Relaxed surfaces of CdGeO3 (R-3)

Miller indices refer to the conventional cell with roughly a = 5.1 Å, c = 14.9 Å. A slab's termination, or an adsorbate's site, needn't be the most stable one. Unless it was free, the lattice is the bulk crystal's, which may come from another functional.

A (0001) slab (6 Cd, 6 Ge and 18 O atoms), relaxed in r2SCAN:
30
Lattice="5.1111 0 0 -2.5555 4.4263 0 0 0 28.4013" pbc="T T F"
Cd 0 0 7.604
O 2.033 0.017 8.097
O 4.08 1.752 8.097
O 1.553 2.657 8.097
Ge 0 2.951 9.099
Ge 2.556 1.475 9.209
O 0.952 1.715 10.234
O -1.547 2.745 10.234
O 0.595 4.393 10.234
Cd 0 0 11.224
Cd 0 2.951 12.174
O 1.527 0.215 13.136
O 4.162 1.215 13.136
O 1.978 2.997 13.136
Ge 2.556 1.475 14.089
Ge 0 0 14.313
O 3.505 0.261 15.265
O 1.029 1.261 15.265
O 3.133 2.905 15.265
Cd 0 2.951 16.228
Cd 2.556 1.475 17.178
O -0.595 1.508 18.167
O 1.547 3.157 18.167
O -0.952 4.187 18.167
Ge 0 0 19.192
Ge 0 2.951 19.302
O 0.522 1.459 20.304
O -1.553 3.244 20.304
O 1.031 4.149 20.304
Cd 2.556 1.475 20.798

A (10-11) slab (6 Cd, 6 Ge and 18 O atoms), relaxed in r2SCAN:
30
Lattice="5.1111 0 0 -2.5555 5.2181 0 0 0 26.8143" pbc="T T F"
O 3.762 1.767 7.091
O 1.122 0.052 7.777
Ge -0.014 1.344 8.054
Cd 2.787 3.302 8.235
O 0.734 2.808 8.842
Cd -0.094 5.148 9.57
O 4.458 0.85 9.682
O -1.468 3.402 10.419
Ge 0.025 2.237 10.737
O 1.661 1.397 11.13
O 0.983 3.715 11.408
Ge 2.588 2.92 11.959
O 4.108 1.766 12.199
Cd -0.005 5.166 12.733
O -1.974 4.268 13.132
O 1.974 2.202 13.683
Cd 0.005 1.304 14.081
O 1.003 4.703 14.616
Ge 2.523 3.55 14.855
O -0.983 2.755 15.407
O -1.661 5.073 15.684
Ge -0.025 4.233 16.077
O 1.468 3.068 16.395
O 3.209 0.401 17.132
Cd 0.094 1.322 17.245
O -0.734 3.661 17.973
Cd 2.325 3.168 18.579
Ge 0.014 5.125 18.76
O 1.434 1.2 19.037
O 1.349 4.703 19.723

A (2-1-13) slab (10 Cd, 10 Ge and 30 O atoms), relaxed in r2SCAN:
50
Lattice="5.8102 0 0 2.248 8.5625 0 0 0 25.3081" pbc="T T F"
O 1.419 5.28 7.299
O 5.749 0.472 7.573
O 2.821 2.289 7.897
Cd 5.402 6.045 7.985
Cd 2.448 7.021 8.1
Ge 1.378 1.208 8.278
O 6.322 2.885 8.342
Ge 2.014 3.921 8.31
O 3.707 4.825 8.5
O 4.601 8.075 8.456
Cd 4.518 1.757 9.228
O 1.199 0.964 10.077
O 1.974 4.302 10.094
O 5.223 6.209 10.299
O 2.873 6.804 10.317
Ge 3.714 5.06 10.401
Ge 4.402 7.966 10.463
O 3.819 0.261 10.72
O 4.609 3.48 10.802
Cd 1.041 2.759 11.337
Cd 6.905 5.949 11.632
O 3.312 4.975 12.245
O 4.346 8.166 12.332
Ge 3.785 0.56 12.572
O 2.824 2.231 12.601
O 5.234 1.755 12.707
Ge 4.274 3.426 12.736
O 5.96 4.382 12.976
O 6.994 7.574 13.064
Cd 3.401 6.599 13.676
Cd 1.207 1.227 13.972
O 3.449 0.506 14.506
O 4.239 3.725 14.588
Ge 5.904 4.583 14.845
Ge 6.593 7.489 14.907
O 1.623 5.744 14.991
O 5.084 6.34 15.009
O 1.049 3.022 15.231
O 2.522 8.246 15.214
Cd 3.541 2.229 16.08
O 6.6 7.724 16.808
O 5.706 4.473 16.852
Ge 0.234 0.065 16.998
O 1.736 1.101 16.966
Ge 0.87 2.779 17.03
Cd 2.048 5.528 17.208
Cd 4.904 6.504 17.323
O 5.238 1.698 17.411
O 2.31 3.514 17.735
O 3.077 7.268 18.009

A (11-23) slab (10 Cd, 10 Ge and 30 O atoms), relaxed in r2SCAN:
50
Lattice="5.8102 0 0 2.248 8.5625 0 0 0 26.2914" pbc="T T F"
O 5.249 2.175 7.224
O 1.792 5.086 7.547
O 6.637 7.901 7.661
Ge 4.45 1.035 8.205
Cd 1.09 2.951 8.315
Ge 7.079 6.44 8.527
O 2.776 1.353 8.669
Cd 3.535 4.725 8.825
O 5.606 6.103 9.521
O 2.714 6.77 9.531
O 5.464 0.888 9.744
Cd 4.422 8.18 9.794
O 4.772 3.444 9.946
O 1.57 4.178 10.14
Ge 5.786 4.677 10.894
Ge 4.986 1.858 11.155
O 3.285 1.823 11.714
Cd 2.409 7.018 11.732
O 4.232 5.29 11.804
O 5.972 3.046 12.045
Cd 2.556 3.826 12.063
O 4.729 7.889 12.069
O 6.582 5.688 12.251
O 5.159 0.403 12.367
Ge 3.379 0.59 13.142
Ge 5.059 6.347 13.15
O 3.28 6.534 13.925
O 1.856 1.249 14.041
Cd 5.883 3.112 14.228
O 2.467 3.891 14.246
O 5.958 7.611 14.222
O 4.207 1.647 14.487
O 5.153 5.114 14.577
Cd 2.468 8.481 14.56
Ge 3.452 5.079 15.136
Ge 2.653 2.26 15.398
O 1.059 2.759 16.152
O 3.667 3.493 16.346
O 2.974 6.049 16.547
Cd 6.265 7.319 16.497
O 5.725 0.167 16.761
O 2.832 0.834 16.771
Cd 4.904 2.212 17.467
O 5.663 5.585 17.622
Ge 1.359 0.498 17.765
Cd 1.538 3.987 17.977
Ge 3.988 5.902 18.087
O 4.049 7.599 18.631
O 0.836 1.852 18.745
O 3.19 4.762 19.068
